Relaxed structures from a DFT study of the hcp Ru(0001) / about 15 Å of melt-quenched TiN / hcp Ru(0001) junction

They can include metastable forms and reference structures, such as a clean host or a free molecule. Learned potentials proposed many of the starting structures, and made any amorphous part.

One of the parted halves (N43Ru60Ti44, net moment 1.5 μB), relaxed in r2SCAN with the first 24 atoms held:
147
Lattice="9.3681 0 0 -4.6841 8.113 0 0 0 48" pbc="T T F"
Ru 2.654 1.099 39.044
Ru 7.338 1.099 39.044
Ru 0.312 2.451 39.044
Ru 4.996 2.451 39.044
Ru -2.03 3.803 39.044
Ru 2.654 3.803 39.044
Ru 0.312 5.155 39.044
Ru 4.996 5.155 39.044
Ru -2.03 6.508 39.044
Ru 2.654 6.508 39.044
Ru -4.372 7.86 39.044
Ru 0.312 7.86 39.044
Ru 1.093 1.099 41.175
Ru 5.777 1.099 41.175
Ru -1.249 2.451 41.175
Ru 3.435 2.451 41.175
Ru 1.093 3.803 41.175
Ru 5.777 3.803 41.175
Ru -1.249 5.155 41.175
Ru 3.435 5.155 41.175
Ru -3.591 6.508 41.175
Ru 1.093 6.508 41.175
Ru -1.249 7.86 41.175
Ru 3.435 7.86 41.175
N 1.23 4.909 19.264
Ti 7.609 0.906 19.38
N 5.871 2.034 19.374
Ti 2.841 5.954 19.642
N 1.644 7.519 19.717
Ti 4.067 2.664 19.798
Ti 0.068 6.341 19.804
N 4.372 7.594 19.768
N 4.457 4.586 19.908
N -1.812 5.441 20.047
Ti 5.657 6.177 20.346
Ti 6.555 3.622 20.43
N -0.867 2.336 20.507
Ti 0.748 3.583 20.595
N 1.953 2.052 20.96
Ti 5.686 0.762 21.115
Ti 0.432 0.749 21.18
N 4.561 2.381 21.57
N -3.044 7.305 21.827
Ti 3.079 0.606 21.851
N -0.075 7.252 21.867
Ti 3.839 4.443 21.982
N 5.877 4.69 22.129
Ti -1.558 5.825 22.061
Ti 1.391 5.87 22.4
N 0.152 4.256 22.456
Ti -1.15 2.707 22.568
N 6.549 1.054 22.945
N 3.45 6.233 23.007
N 0.077 1.327 23.198
Ti 1.644 2.716 23.193
Ti 5.651 2.908 23.242
Ti 5.505 6.156 23.424
Ti 8.033 0.016 23.636
N 2.985 0.856 23.783
N 3.677 3.522 23.756
Ti 0.353 8.106 23.787
N -2.003 5.878 24.067
N -1.827 3.3 24.324
Ti -0.297 4.774 24.404
N 1.153 6.32 24.391
Ti 2.859 5.131 24.758
Ti 3.565 2.192 25.14
N 1.42 3.338 25.146
Ti -1.823 7.456 25.281
N 8.146 0.392 25.538
Ti -0.398 2.245 25.538
N 4.829 5.445 25.514
Ti 6.67 4.56 25.72
N 4.53 0.366 25.796
Ti 6.406 1.063 26.201
Ti 4.803 7.254 26.24
N -0.971 5.554 26.445
Ti 0.717 6.609 26.356
N 7.051 2.766 26.725
N 2.35 5.576 26.726
N 1.924 0.01 26.777
N 3.724 2.874 27.147
Ti 1.856 3.614 27.076
N 0.283 2.456 27.489
Ti 4.143 4.947 27.608
Ti 3.728 0.885 27.749
N 6.051 0.064 27.841
Ti -2.199 6.261 28.014
Ti -1.165 3.66 28.075
Ti 0.918 0.737 28.235
N 6.099 4.659 28.194
N 4.511 7.052 28.209
Ti 5.628 2.72 28.296
Ti 2.555 6.952 28.847
N 2.715 4.917 29.106
N -0.915 5.178 29.347
N -2.291 7.78 29.345
N 4.337 1.84 29.586
N 7.286 2.572 29.569
Ti 1.002 4.899 30.191
N 8.088 0.048 30.397
Ti 6.151 0.85 30.442
Ti 3.665 3.726 30.384
Ti 6.805 4.336 30.407
N 1.05 6.93 30.366
Ti 5.119 7.219 30.36
Ti 2.58 1.29 30.515
N 1.446 2.924 30.456
Ti -0.926 6.831 30.49
Ti -0.394 1.94 30.578
N 4.998 5.115 31.193
Ru 1.173 3.724 32.508
Ru 1.097 6.541 32.508
Ru 3.418 7.927 32.545
Ru -1.222 5.169 32.643
Ru 3.445 5.184 32.625
Ru -3.532 6.438 32.639
Ru 1.086 1.023 32.711
Ru -1.306 2.501 32.73
Ru 5.743 3.773 32.669
Ru -1.25 7.913 32.73
Ru 5.755 1.132 32.783
Ru 3.459 2.432 32.783
Ru 2.638 3.841 34.745
Ru 0.327 5.138 34.727
Ru 2.641 6.516 34.707
Ru -4.375 7.828 34.746
Ru 7.343 1.091 34.79
Ru 0.306 2.462 34.763
Ru -2.041 3.833 34.818
Ru 4.965 5.161 34.837
Ru -2.025 6.495 34.78
Ru 0.315 7.838 34.793
Ru 2.63 1.099 34.852
Ru 4.994 2.456 34.857
Ru 1.071 1.093 36.912
Ru 5.779 1.093 36.917
Ru -1.252 2.452 36.908
Ru 3.416 2.459 36.936
Ru 1.089 3.807 36.896
Ru 5.775 3.812 36.925
Ru -1.232 5.156 36.927
Ru 3.413 5.166 36.918
Ru -3.591 6.512 36.916
Ru 1.1 6.492 36.893
Ru -1.252 7.853 36.916
Ru 3.43 7.851 36.91

One of the parted halves (N52Ru60Ti52), relaxed in r2SCAN with the first 24 atoms held:
164
Lattice="9.3681 0 0 -4.6841 8.113 0 0 0 48" pbc="T T F"
Ru 3.123 0 6.5
Ru 7.807 0 6.5
Ru 0.781 1.352 6.5
Ru 5.465 1.352 6.5
Ru -1.561 2.704 6.5
Ru 3.123 2.704 6.5
Ru 0.781 4.057 6.5
Ru 5.465 4.057 6.5
Ru -1.561 5.409 6.5
Ru 3.123 5.409 6.5
Ru -3.903 6.761 6.5
Ru 0.781 6.761 6.5
Ru 0 0 8.631
Ru 4.684 0 8.631
Ru 2.342 1.352 8.631
Ru 7.026 1.352 8.631
Ru 0 2.704 8.631
Ru 4.684 2.704 8.631
Ru -2.342 4.057 8.631
Ru 2.342 4.057 8.631
Ru 0 5.409 8.631
Ru 4.684 5.409 8.631
Ru -2.342 6.761 8.631
Ru 2.342 6.761 8.631
Ru 0.789 1.354 10.738
Ru 0.77 4.07 10.75
Ru 7.786 0 10.75
Ru 5.453 1.35 10.767
Ru 3.131 2.698 10.751
Ru 7.782 2.705 10.766
Ru 5.471 4.049 10.773
Ru -1.567 5.408 10.754
Ru 3.122 5.412 10.756
Ru -3.887 6.75 10.757
Ru 0.764 6.775 10.781
Ru -1.551 8.105 10.772
Ru 9.365 0.001 12.805
Ru -0.013 2.696 12.792
Ru 2.328 4.053 12.844
Ru 2.35 1.337 12.881
Ru 6.999 1.365 12.931
Ru 4.678 2.707 12.932
Ru -2.314 4.059 12.938
Ru -0.008 5.445 12.925
Ru 4.679 5.418 12.874
Ru -2.317 6.752 12.926
Ru 2.321 6.766 12.871
Ru 4.675 0.016 12.99
Ru 0.715 1.354 14.862
Ru 3.125 5.408 14.932
Ru 5.4 6.789 14.949
Ru 3.216 8.053 14.93
Ru 3.027 2.754 14.96
Ru 0.738 4.039 14.953
Ru 5.484 4.183 15.003
Ru -1.543 5.428 15.037
Ru 5.426 1.443 15.088
Ru -1.494 2.736 15.113
Ru 2.984 0 15.163
Ru 0.863 6.754 15.167
N -0.135 3.326 16.769
Ti 7.22 0.704 17.139
Ti 1.579 1.787 17.124
Ti 4.016 3.353 17.12
N 5.417 4.796 17.072
N 5.46 1.706 17.17
Ti 1.402 4.957 17.197
N -2.137 8.044 17.248
Ti -0.115 8.002 17.219
Ti 3.916 6.393 17.325
N 1.721 6.964 17.261
Ti 6.787 3.348 17.373
Ti -2.6 6.175 17.564
N 3.219 2.093 18.359
N 3.213 4.912 18.491
Ti -0.303 3.34 18.684
N 7.455 1.912 18.807
N -2.085 4.642 19.044
N -3.918 6.92 18.954
N 0.727 4.878 19.178
Ti 2.517 0.456 19.291
Ti 4.975 1.769 19.264
N 0.945 1.933 19.259
Ti 5.137 4.735 19.308
N -0.088 7.771 19.292
Ti 1.572 6.62 19.387
Ti 8.824 0.629 19.497
Ti 2.379 3.438 19.592
Ti 7.075 2.928 20.539
N 3.167 7.309 20.547
Ti -0.926 5.499 20.555
N 3.364 1.436 20.842
Ti 5.27 6.964 20.916
Ti 4.76 0.02 21.323
N 4.787 5.056 21.34
N 6.041 1.437 21.388
N 0.803 6.234 21.464
N -2.177 6.832 21.525
N 0.4 0.7 21.643
Ti 0.407 2.792 21.604
Ti 2.843 5.681 21.639
N 2.205 3.768 21.664
Ti 4.168 3.041 21.845
N -1.245 4.11 21.894
Ti 7.84 0.428 22.212
Ti 2.314 0.543 22.495
Ti 6.255 5.153 22.649
N 2.809 6.811 23.22
N 5.882 3.356 23.265
N -0.212 8.025 23.299
Ti 0.893 6.488 23.385
N 3.441 2.116 23.472
N 0.434 2.615 23.568
Ti 5.621 1.509 23.683
Ti -1.433 3.209 23.704
Ti 2.069 3.303 24.115
N 7.606 1.282 24.259
N 5.305 5.689 24.257
N 1.607 0.032 24.351
N 1.558 5.108 24.863
Ti 0.28 1.277 25.017
Ti 3.402 5.966 24.973
Ti 3.367 0.848 25.078
Ti 5.567 3.945 25.218
N -1.743 4.419 25.235
Ti -2.782 6.592 25.538
N 5.166 1.822 25.576
N -0.868 7.055 25.644
Ti -0.143 5.334 25.741
N 1.963 2.254 25.826
Ti 7.005 1.069 26.231
N 3.927 4.293 26.185
N 3.04 7.301 26.253
N -0.462 1.509 27.002
Ti 2.197 3.97 27.054
Ti 1.514 1.089 27.511
Ti 4.569 2.032 27.541
Ti -0.948 3.498 27.487
N 6.447 4.006 27.522
N -3.076 6.927 27.513
N 5.442 0.243 27.685
N 6.538 2.591 27.727
Ti 4.879 5.35 27.719
N 0.234 5.377 27.683
Ti 1.931 6.769 27.706
Ti -0.979 7.272 27.665
N 3.028 5.282 28.401
N 2.59 2.57 28.476
Ti 8.511 1.241 28.995
Ti 6.324 3.584 29.498
Ti -3.076 6.931 29.495
N -0.909 3.322 29.6
N 2.651 7.887 29.565
Ti 5.465 0.267 29.664
N 0.981 0.768 29.696
Ti 3.578 3.736 29.749
Ti -0.079 5.341 29.662
Ti 3.011 1.104 29.821
N -0.99 7.237 29.835
N 4.858 2.119 29.948
Ti 1.039 2.893 29.932
N 5.087 5.293 29.93
Ti 3.12 6.137 30.115
N 1.738 4.652 30.479

One of the parted halves (Ru60), relaxed in r2SCAN with the first 24 atoms held:
60
Lattice="9.3681 0 0 -4.6841 8.113 0 0 0 48" pbc="T T F"
Ru 3.898 0.293 38.564
Ru 8.582 0.293 38.564
Ru 1.556 1.645 38.564
Ru 6.24 1.645 38.564
Ru -0.786 2.997 38.564
Ru 3.898 2.997 38.564
Ru 1.556 4.349 38.564
Ru 6.24 4.349 38.564
Ru -0.786 5.701 38.564
Ru 3.898 5.701 38.564
Ru -3.128 7.053 38.564
Ru 1.556 7.053 38.564
Ru 2.337 0.293 40.695
Ru 7.021 0.293 40.695
Ru -0.005 1.645 40.695
Ru 4.679 1.645 40.695
Ru 2.337 2.997 40.695
Ru 7.021 2.997 40.695
Ru -0.005 4.349 40.695
Ru 4.679 4.349 40.695
Ru -2.347 5.701 40.695
Ru 2.337 5.701 40.695
Ru -0.005 7.053 40.695
Ru 4.679 7.053 40.695
Ru 2.333 0.291 32.235
Ru 7.017 0.291 32.236
Ru -0.009 1.644 32.235
Ru 4.676 1.644 32.235
Ru 2.333 2.995 32.236
Ru 7.017 2.995 32.235
Ru -0.008 4.348 32.236
Ru 4.675 4.348 32.235
Ru -2.351 5.7 32.236
Ru 2.333 5.699 32.235
Ru -0.009 7.052 32.235
Ru 4.676 7.052 32.236
Ru 3.896 0.292 34.286
Ru 8.58 0.292 34.286
Ru 1.554 1.643 34.286
Ru 6.238 1.644 34.285
Ru -0.788 2.996 34.286
Ru 3.896 2.996 34.286
Ru 1.554 4.348 34.285
Ru 6.238 4.348 34.286
Ru -0.788 5.7 34.286
Ru 3.896 5.7 34.286
Ru -3.13 7.052 34.285
Ru 1.554 7.052 34.286
Ru 2.332 0.292 36.433
Ru 7.016 0.292 36.433
Ru -0.01 1.644 36.433
Ru 4.674 1.644 36.433
Ru 2.332 2.996 36.433
Ru 7.016 2.996 36.433
Ru -0.01 4.349 36.433
Ru 4.674 4.348 36.433
Ru -2.352 5.701 36.433
Ru 2.332 5.701 36.433
Ru -0.01 7.053 36.433
Ru 4.674 7.053 36.433

One of the parted halves (N52Ru60Ti52), relaxed in r2SCAN with the first 24 atoms held:
164
Lattice="9.3681 0 0 -4.6841 8.113 0 0 0 48" pbc="T T F"
Ru 3.123 0 6.5
Ru 7.807 0 6.5
Ru 0.781 1.352 6.5
Ru 5.465 1.352 6.5
Ru -1.561 2.704 6.5
Ru 3.123 2.704 6.5
Ru 0.781 4.057 6.5
Ru 5.465 4.057 6.5
Ru -1.561 5.409 6.5
Ru 3.123 5.409 6.5
Ru -3.903 6.761 6.5
Ru 0.781 6.761 6.5
Ru 0 0 8.631
Ru 4.684 0 8.631
Ru 2.342 1.352 8.631
Ru 7.026 1.352 8.631
Ru 0 2.704 8.631
Ru 4.684 2.704 8.631
Ru -2.342 4.057 8.631
Ru 2.342 4.057 8.631
Ru 0 5.409 8.631
Ru 4.684 5.409 8.631
Ru -2.342 6.761 8.631
Ru 2.342 6.761 8.631
Ru 0.774 1.326 10.746
Ru 0.778 4.064 10.748
Ru 5.459 1.355 10.776
Ru 3.133 2.694 10.752
Ru 7.795 2.706 10.757
Ru 5.456 4.062 10.752
Ru -1.57 5.414 10.769
Ru 3.137 5.432 10.759
Ru 0.787 6.767 10.755
Ru 5.453 6.753 10.793
Ru -1.568 8.105 10.762
Ru 3.132 8.1 10.768
Ru -0.015 2.689 12.821
Ru 2.367 4.07 12.778
Ru 7.047 1.345 12.877
Ru 2.34 1.359 12.888
Ru 4.671 2.728 12.929
Ru 7.013 4.068 12.86
Ru -0.023 5.417 12.87
Ru -2.356 6.757 12.905
Ru 2.332 6.765 12.939
Ru -0.018 8.1 12.881
Ru 4.669 5.41 12.983
Ru 4.69 8.09 12.953
Ru 5.473 1.349 14.922
Ru 0.794 1.369 14.933
Ru 0.79 4.032 14.869
Ru 3.128 0.014 14.977
Ru -1.575 2.759 14.959
Ru 5.507 3.972 15.025
Ru -1.553 5.368 15.038
Ru 7.798 0.005 15.056
Ru 3.068 2.711 15.078
Ru 3.032 5.402 15.074
Ru 0.722 6.778 15.05
Ru -3.82 6.636 15.255
N 2.156 4.091 16.465
Ti -0.11 4.354 17.042
N 7.936 0.022 17.108
Ti 4.145 1.483 17.088
Ti 0.477 0.357 17.15
Ti 4.112 4.754 17.229
Ti 7.265 1.808 17.318
N 5.647 6.333 17.342
Ti 1.648 7.072 17.391
Ti -1.809 6.878 17.628
N -0.085 2.398 17.692
N 2.424 0.737 17.944
N 5.615 0.715 17.942
Ti 1.947 2.678 17.961
N 0.064 5.92 18.245
N 4.056 3.015 18.455
N 3.299 5.751 18.788
N 7.065 2.622 19.317
Ti 5.287 6.307 19.292
Ti 5.421 1.667 19.636
Ti -0.404 1.974 19.59
N -2.06 6.812 19.683
N 0.005 0.042 19.867
N 1.625 2.734 19.927
Ti 2.034 0.56 19.997
Ti 3.371 4.187 19.984
Ti -0.081 6.405 20.069
N 1.282 7.948 20.365
Ti 2.849 6.979 20.472
N 5.178 4.969 20.803
N 1.878 5.349 20.999
Ti 7.105 3.4 21.118
Ti 0.685 3.815 21.34
N -0.963 5.082 21.436
N -0.759 2.332 21.601
Ti -2.669 6.21 21.61
N 5.477 2.259 21.74
N 1.934 0.213 22.063
Ti -0.047 0.62 22.101
Ti 3.542 1.511 22.333
Ti 6.228 0.514 22.429
N 3.209 7.35 22.469
Ti 4.978 4.193 22.704
N -0.099 7.811 22.758
Ti 2.492 5.371 22.921
N 2.966 3.323 23.038
Ti -0.24 5.835 23.22
N 5.628 6.029 23.366
N 0.079 1.22 24.067
Ti -3.035 7.803 24.066
Ti 1.035 3.071 24.224
N -0.766 4.054 24.351
N 6.603 0.555 24.477
N 5.777 3.415 24.513
N 1.352 5.493 24.524
Ti -2.515 4.999 24.592
Ti 3.674 7.587 24.61
Ti 4.584 0.234 24.709
Ti 7.729 2.237 24.714
Ti 3.814 2.932 24.907
N -1.418 6.852 24.937
Ti -0.21 5.414 25.818
N -4.052 7.457 25.905
N 1.969 2.842 25.968
Ti 2.531 5.136 26.112
N 4.698 1.568 26.195
Ti 6.429 0.488 26.593
N -2.143 4.939 26.612
N 2.865 6.988 26.635
N 7.655 2.04 26.677
Ti 5.891 3.332 26.667
N 4.129 4.16 26.694
Ti -2.488 6.987 26.745
N 0.975 5.069 27.304
Ti 3.201 2.09 27.358
Ti 0.787 3.261 27.683
N 2.6 0.386 27.865
Ti 4.392 7.351 27.892
N 6.044 0.385 28.55
Ti 1.446 6.511 28.511
Ti -2.038 4.825 28.58
N -3.443 6.329 28.611
Ti 7.449 1.886 28.748
N 5.979 3.315 28.736
Ti 4.202 4.233 28.736
N 2.321 3.104 29.127
N -0.595 6.407 29.073
N -0.286 0.73 29.242
N -0.635 3.561 29.282
N 3.383 6.128 29.262
Ti -2.025 7.601 29.472
Ti 0.624 2.384 30.102
Ti 5.33 0.326 30.372
Ti 5.16 5.879 30.487
Ti 3.16 7.811 30.533
Ti 2.418 5.007 30.63
Ti -0.394 5.259 30.592
Ti 6.077 3.296 30.726
Ti 3.249 2.412 30.769
N -2.352 5.103 30.847
N 1.377 6.684 30.85
N 3.437 0.574 30.855
N 6.844 1.501 30.904
N 4.262 4.143 30.994

One of the parted halves (N52Ru60Ti52, net moment 0.1 μB), relaxed in r2SCAN with the first 24 atoms held:
164
Lattice="9.3681 0 0 -4.6841 8.113 0 0 0 48" pbc="T T F"
Ru 3.123 0 6.5
Ru 7.807 0 6.5
Ru 0.781 1.352 6.5
Ru 5.465 1.352 6.5
Ru -1.561 2.704 6.5
Ru 3.123 2.704 6.5
Ru 0.781 4.057 6.5
Ru 5.465 4.057 6.5
Ru -1.561 5.409 6.5
Ru 3.123 5.409 6.5
Ru -3.903 6.761 6.5
Ru 0.781 6.761 6.5
Ru 0 0 8.631
Ru 4.684 0 8.631
Ru 2.342 1.352 8.631
Ru 7.026 1.352 8.631
Ru 0 2.704 8.631
Ru 4.684 2.704 8.631
Ru -2.342 4.057 8.631
Ru 2.342 4.057 8.631
Ru 0 5.409 8.631
Ru 4.684 5.409 8.631
Ru -2.342 6.761 8.631
Ru 2.342 6.761 8.631
Ru 0.774 1.326 10.746
Ru 0.779 4.064 10.748
Ru 5.459 1.355 10.776
Ru 3.133 2.695 10.752
Ru 7.795 2.706 10.758
Ru 5.456 4.062 10.752
Ru -1.57 5.414 10.769
Ru 3.137 5.432 10.759
Ru 0.787 6.768 10.755
Ru 5.453 6.753 10.793
Ru -1.568 8.105 10.762
Ru 3.133 8.1 10.768
Ru -0.015 2.689 12.821
Ru 2.368 4.07 12.778
Ru 7.048 1.345 12.877
Ru 2.34 1.359 12.888
Ru 4.672 2.728 12.929
Ru 7.014 4.069 12.86
Ru -0.022 5.418 12.87
Ru -2.356 6.758 12.905
Ru 2.333 6.766 12.939
Ru -0.018 8.1 12.881
Ru 4.669 5.41 12.983
Ru 4.691 8.091 12.953
Ru 5.474 1.349 14.922
Ru 0.794 1.369 14.933
Ru 0.791 4.033 14.869
Ru 3.129 0.014 14.977
Ru -1.575 2.759 14.959
Ru 5.507 3.973 15.026
Ru -1.552 5.369 15.038
Ru 0.723 6.778 15.05
Ru 7.799 0.005 15.056
Ru 3.069 2.711 15.078
Ru 3.032 5.403 15.074
Ru -3.819 6.636 15.256
N 2.158 4.091 16.465
Ti -0.11 4.354 17.042
N 7.937 0.022 17.108
Ti 4.147 1.484 17.089
Ti 0.478 0.357 17.151
Ti 4.113 4.755 17.229
Ti 7.266 1.807 17.318
N 5.649 6.333 17.342
Ti 1.649 7.073 17.391
Ti -1.807 6.879 17.628
N -0.084 2.398 17.692
N 2.425 0.737 17.944
N 5.616 0.715 17.942
Ti 1.947 2.678 17.961
N 0.067 5.92 18.244
N 4.057 3.015 18.455
N 3.303 5.751 18.789
N 7.066 2.621 19.317
Ti 5.29 6.307 19.291
Ti 5.423 1.666 19.637
Ti -0.402 1.973 19.59
N -2.057 6.813 19.684
N 0.008 0.042 19.866
N 1.626 2.734 19.927
Ti 2.037 0.561 19.998
Ti 3.375 4.187 19.983
Ti -0.078 6.404 20.069
N 1.284 7.947 20.366
Ti 2.851 6.979 20.472
N 5.182 4.968 20.803
N 1.883 5.348 20.998
Ti 7.107 3.4 21.117
Ti 0.686 3.816 21.339
N -0.961 5.083 21.437
N -0.757 2.332 21.601
Ti -2.666 6.21 21.609
N 5.481 2.259 21.74
N 1.938 0.212 22.064
Ti -0.044 0.621 22.102
Ti 3.547 1.51 22.335
Ti 6.232 0.515 22.43
N 3.213 7.35 22.469
Ti 4.983 4.191 22.705
N -0.094 7.812 22.761
Ti 2.495 5.37 22.92
N 2.974 3.323 23.044
Ti -0.234 5.834 23.222
N 5.634 6.026 23.364
N 0.084 1.221 24.067
Ti -3.033 7.801 24.067
Ti 1.042 3.073 24.224
N -0.761 4.057 24.349
N 6.608 0.557 24.479
N 5.784 3.413 24.513
N 1.36 5.494 24.527
Ti -2.509 4.998 24.593
Ti 3.677 7.585 24.61
Ti 4.589 0.233 24.712
Ti 7.737 2.238 24.715
Ti 3.821 2.932 24.912
N -1.415 6.853 24.937
Ti -0.203 5.418 25.821
N -4.052 7.448 25.9
N 1.978 2.842 25.966
Ti 2.534 5.135 26.118
N 4.702 1.565 26.202
Ti 6.438 0.491 26.591
N -2.134 4.938 26.611
N 2.867 6.987 26.64
N 7.673 2.037 26.68
Ti 5.898 3.329 26.669
N 4.136 4.159 26.695
Ti -2.484 6.987 26.741
N 0.979 5.067 27.312
Ti 3.199 2.085 27.362
Ti 0.783 3.253 27.663
N 2.543 0.398 27.873
Ti 4.397 7.358 27.885
N 6.038 0.392 28.547
Ti 1.444 6.522 28.515
Ti -2.039 4.83 28.581
N -3.479 6.294 28.597
N 5.983 3.313 28.734
Ti 4.224 4.276 28.732
Ti 7.448 1.892 28.751
N 2.339 3.124 29.108
N -0.61 6.422 29.053
N -0.283 0.713 29.27
N -0.628 3.557 29.292
N 3.367 6.136 29.281
Ti -2.052 7.592 29.475
Ti 0.634 2.36 30.071
Ti 5.296 0.338 30.354
Ti 5.154 5.893 30.51
Ti 3.142 7.83 30.545
Ti -0.381 5.267 30.572
Ti 3.274 2.441 30.743
Ti 6.085 3.305 30.72
Ti 2.402 5.02 30.672
N 3.392 0.588 30.839
N -2.353 5.124 30.84
N 1.349 6.705 30.837
N 6.825 1.497 30.9
N 4.284 4.156 30.992

One of the parted halves (Ru60), relaxed in r2SCAN with the first 24 atoms held:
60
Lattice="9.3681 0 0 -4.6841 8.113 0 0 0 48" pbc="T T F"
Ru 0.744 0.445 39.189
Ru 5.428 0.445 39.189
Ru 3.086 1.797 39.189
Ru 7.77 1.797 39.189
Ru 0.744 3.149 39.189
Ru 5.428 3.149 39.189
Ru -1.598 4.501 39.189
Ru 3.086 4.501 39.189
Ru 0.744 5.853 39.189
Ru 5.428 5.853 39.189
Ru -1.598 7.206 39.189
Ru 3.086 7.206 39.189
Ru 2.305 0.445 41.32
Ru 6.989 0.445 41.32
Ru -0.037 1.797 41.32
Ru 4.647 1.797 41.32
Ru 2.305 3.149 41.32
Ru 6.989 3.149 41.32
Ru -0.037 4.501 41.32
Ru 4.647 4.501 41.32
Ru -2.379 5.853 41.32
Ru 2.305 5.853 41.32
Ru -0.037 7.206 41.32
Ru 4.647 7.206 41.32
Ru 2.311 0.444 32.86
Ru 6.995 0.444 32.861
Ru -0.032 1.796 32.86
Ru 4.652 1.796 32.86
Ru 2.311 3.148 32.861
Ru 6.995 3.148 32.861
Ru -0.032 4.5 32.86
Ru 4.652 4.5 32.86
Ru -2.374 5.853 32.861
Ru 2.311 5.853 32.861
Ru -0.032 7.204 32.86
Ru 4.652 7.204 32.86
Ru 0.747 0.444 34.911
Ru 5.431 0.444 34.911
Ru 3.089 1.796 34.91
Ru 7.773 1.796 34.911
Ru 0.747 3.148 34.911
Ru 5.431 3.148 34.911
Ru -1.595 4.501 34.91
Ru 3.089 4.501 34.911
Ru 0.747 5.853 34.911
Ru 5.431 5.853 34.911
Ru -1.595 7.205 34.911
Ru 3.089 7.205 34.911
Ru 2.311 0.444 37.058
Ru 6.995 0.444 37.058
Ru -0.032 1.797 37.058
Ru 4.652 1.797 37.058
Ru 2.31 3.149 37.058
Ru 6.994 3.149 37.058
Ru -0.032 4.501 37.058
Ru 4.653 4.501 37.058
Ru -2.374 5.853 37.058
Ru 2.31 5.853 37.058
Ru -0.032 7.205 37.058
Ru 4.652 7.205 37.058
